Relaxed structures from a DFT study of the gas-phase reaction Al(CH3CH(CH3)O)(CH3)2 + Si(O)(OSiH3)3 → Al(CH3CH(CH3)O)(CH2)(CH3) + Si(OH)(OSiH3)3; second reactant: a molecular model of a non-bridging oxygen, surface modeled: silica

They can include metastable forms and fragments. Learned potentials proposed many of the starting structures.

The reactants' complex (1 Al, 5 C, 22 H, 5 O and 4 Si atoms, doublet), relaxed in ωB97X-D3(BJ):
37
pbc="F F F"
Al -0.163 1.13 -0.046
C 1.743 1.722 1.339
H 1.213 2.434 1.978
H 2.444 2.106 0.593
H 1.851 0.689 1.684
C -0.433 2.888 -0.829
H -1.281 2.851 -1.534
H -0.672 3.643 -0.063
H 0.449 3.234 -1.391
C 0.431 0.054 -3.24
H -0.535 -0.47 -3.271
H 0.237 1.139 -3.187
H 0.967 -0.151 -4.181
C 1.251 -0.402 -2.036
H 1.438 -1.488 -2.132
C 2.597 0.313 -1.961
H 3.208 0.101 -2.853
H 3.158 -0.014 -1.072
H 2.45 1.405 -1.905
O 0.524 -0.224 -0.834
O -1.086 0.577 1.294
Si -1.172 -0.962 1.776
O -1.967 -1.861 0.675
Si -2.376 -1.685 -0.9
H -3.741 -2.235 -1.089
H -1.433 -2.412 -1.783
H -2.395 -0.245 -1.282
O 0.314 -1.592 1.989
Si 1.361 -2.493 1.103
H 1.805 -3.632 1.949
H 0.743 -3.028 -0.132
H 2.559 -1.682 0.766
O -1.959 -1.04 3.191
Si -2.709 0.083 4.124
H -3.814 0.736 3.377
H -1.744 1.123 4.568
H -3.262 -0.611 5.313
